Relaxed structures from a DFT study of these cases:
- cleavage on the (211) plane of NiAl (Pm-3m)
- the (211) surface of NiAl (Pm-3m)

They can include metastable forms, forms that only their symmetry keeps from distorting, and reference structures, such as a clean host or a free molecule. Many lattices were held, and may come from another functional. Learned potentials proposed many of the starting structures, and made any amorphous part.

A slab (14 Al and 14 Ni atoms), relaxed in r2SCAN with the first 6 atoms held:
28
Lattice="4.0453 0 0 0 4.9544 0 0 0 28.8" pbc="T T F"
Al 2.023 0.826 13.257
Ni 2.023 3.303 13.257
Ni 0 1.651 14.424
Al 0 4.129 14.424
Ni 2.023 0 15.592
Al 2.023 2.477 15.592
Ni 2.023 3.114 6.532
Al 0 4.162 7.307
Ni 0 1.675 7.489
Ni 2.023 4.946 8.492
Al 2.023 2.426 8.643
Al 0 0.813 9.722
Ni 0 3.321 9.775
Ni 2.023 1.662 10.931
Al 2.023 4.148 10.893
Ni 0 0.007 12.072
Al 0 2.487 12.084
Ni 0 3.286 16.746
Al 0 0.812 16.769
Ni 2.023 1.657 17.92
Al 2.023 4.126 17.93
Al 0 2.469 19.104
Ni 0 4.929 19.112
Al 2.023 0.8 20.269
Ni 2.023 3.294 20.261
Ni 0 1.792 21.46
Al 0 4.257 21.501
Al 2.023 2.292 22.483

A slab (14 Al and 14 Ni atoms), relaxed in r2SCAN with the first 6 atoms held:
28
Lattice="4.0453 0 0 0 4.9544 0 0 0 28.8" pbc="T T F"
Al 2.022 0.826 13.257
Ni 2.022 3.303 13.257
Ni 0 1.651 14.424
Al 0 4.129 14.424
Ni 2.022 0 15.592
Al 2.022 2.477 15.592
Ni 2.022 0.717 6.558
Al 0 4.201 7.314
Ni 0 1.675 7.528
Al 2.022 2.487 8.449
Ni 2.022 4.932 8.729
Ni 0 3.3 9.688
Al 0 0.827 9.786
Ni 2.022 1.665 10.902
Al 2.022 4.112 10.943
Al 0 2.482 12.074
Ni 0 4.953 12.112
Ni 0 3.283 16.743
Al 0 0.81 16.766
Ni 2.022 1.655 17.911
Al 2.022 4.126 17.926
Al 0 2.469 19.097
Ni 0 4.932 19.107
Al 2.022 0.798 20.259
Ni 2.022 3.292 20.255
Ni 0 1.789 21.449
Al 0 4.255 21.493
Al 2.022 2.288 22.471

A slab (14 Al and 14 Ni atoms), relaxed in r2SCAN with the first 8 atoms held:
28
Lattice="4.0453 0 0 0 4.9544 0 0 0 27.7" pbc="T T F"
Ni 4.045 0 12.089
Al 4.045 2.477 12.089
Al 2.022 0.826 13.257
Ni 2.022 3.303 13.257
Ni 4.045 1.651 14.424
Al 4.045 4.129 14.424
Ni 2.022 0 15.592
Al 2.022 2.477 15.592
Al 2.022 0.785 6.308
Ni 2.022 3.216 6.447
Al 4.045 4.118 7.298
Ni 4.045 1.665 7.394
Al 2.022 2.444 8.634
Ni 2.022 4.922 8.606
Al 4.045 0.83 9.73
Ni 4.045 3.327 9.737
Ni 2.022 1.624 10.94
Al 2.022 4.113 10.927
Ni 4.045 3.338 16.748
Al 4.045 0.85 16.76
Ni 2.022 1.661 17.951
Al 2.022 4.15 17.958
Ni 4.045 0.063 19.088
Al 4.045 2.54 19.058
Ni 2.022 3.34 20.301
Al 2.022 0.881 20.395
Ni 4.045 1.79 21.248
Al 4.045 4.215 21.389

A slab (28 Al and 28 Ni atoms), relaxed in r2SCAN with the first 16 atoms held:
56
Lattice="0 4.9544 0 -8.0905 0 0 0 0 27.7" pbc="T T F"
Ni -4.045 0 12.089
Ni 0 0 12.089
Al -4.045 2.477 12.089
Al 0 2.477 12.089
Al -6.068 0.826 13.257
Al -2.023 0.826 13.257
Ni -6.068 3.303 13.257
Ni -2.023 3.303 13.257
Ni -4.045 1.651 14.424
Ni 0 1.651 14.424
Al -4.045 4.129 14.424
Al 0 4.129 14.424
Ni -6.068 0 15.592
Ni -2.023 0 15.592
Al -6.068 2.477 15.592
Al -2.023 2.477 15.592
Al -6.068 0.734 6.295
Al -2.023 0.734 6.295
Ni -6.068 3.161 6.434
Ni -2.023 3.161 6.434
Al -4.045 4.068 7.289
Al 0 4.068 7.289
Ni -4.045 1.61 7.385
Ni 0 1.61 7.385
Al -6.068 2.41 8.625
Al -2.023 2.41 8.625
Ni -6.068 4.888 8.595
Ni -2.023 4.888 8.595
Al -4.045 0.8 9.725
Al 0 0.8 9.725
Ni -4.045 3.29 9.732
Ni 0 3.29 9.732
Ni -6.068 1.615 10.935
Ni -2.023 1.615 10.935
Al -6.068 4.102 10.922
Al -2.023 4.102 10.922
Ni -4.045 3.34 16.746
Ni 0 3.34 16.746
Al -4.045 0.853 16.759
Al 0 0.853 16.759
Ni -6.068 1.665 17.949
Ni -2.023 1.665 17.949
Al -6.068 4.154 17.956
Al -2.023 4.154 17.956
Ni -4.045 0.067 19.086
Ni 0 0.067 19.086
Al -4.045 2.544 19.056
Al 0 2.544 19.056
Ni -6.068 3.344 20.296
Ni -2.023 3.344 20.296
Al -6.068 0.886 20.392
Al -2.023 0.886 20.392
Ni -4.045 1.793 21.247
Ni 0 1.793 21.247
Al -4.045 4.22 21.386
Al 0 4.22 21.386

A slab (28 Al and 28 Ni atoms), relaxed in r2SCAN with the first 12 atoms held:
56
Lattice="0 4.9544 0 -8.0905 0 0 0 0 28.8" pbc="T T F"
Al -6.068 0.826 13.256
Al -2.023 0.826 13.256
Ni -6.068 3.303 13.256
Ni -2.023 3.303 13.256
Ni -4.046 1.652 14.424
Ni 0 1.652 14.424
Al -4.046 4.129 14.424
Al 0 4.129 14.424
Ni -6.068 0 15.592
Ni -2.023 0 15.592
Al -6.068 2.478 15.592
Al -2.023 2.478 15.592
Al -6.068 0.787 6.325
Ni -6.068 3.225 6.506
Al -4.015 4.139 7.328
Al -0.031 4.139 7.328
Ni -8.011 1.658 7.521
Ni -4.125 1.658 7.521
Al -2.023 2.499 8.426
Ni -2.023 0.053 8.528
Al -6.068 2.459 8.677
Ni -6.068 4.922 8.666
Al -4.03 0.834 9.748
Al -0.016 0.834 9.748
Ni -4.013 3.332 9.737
Ni -0.033 3.332 9.737
Ni -2.023 1.686 10.889
Al -6.068 4.106 10.94
Al -2.023 4.157 10.89
Ni -6.068 1.618 10.957
Al -4.039 2.479 12.08
Al -0.007 2.479 12.08
Ni -4.041 4.95 12.078
Ni -0.005 4.95 12.078
Al -4.039 0.825 16.768
Al -0.007 0.825 16.768
Ni -4.041 3.308 16.771
Ni -0.005 3.308 16.771
Ni -6.068 1.686 17.891
Al -6.068 4.152 17.908
Ni -2.023 1.617 17.959
Al -2.023 4.101 17.958
Al -4.03 2.47 19.101
Al -0.016 2.47 19.101
Ni -4.013 4.926 19.111
Ni -0.033 4.926 19.111
Al -6.068 0.845 20.171
Ni -6.068 3.336 20.182
Ni -2.023 3.25 20.321
Al -2.023 0.805 20.422
Ni -8.011 1.646 21.327
Ni -4.125 1.646 21.327
Al -4.015 4.119 21.521
Al -0.031 4.119 21.521
Ni -6.068 0.079 22.342
Al -6.068 2.517 22.523
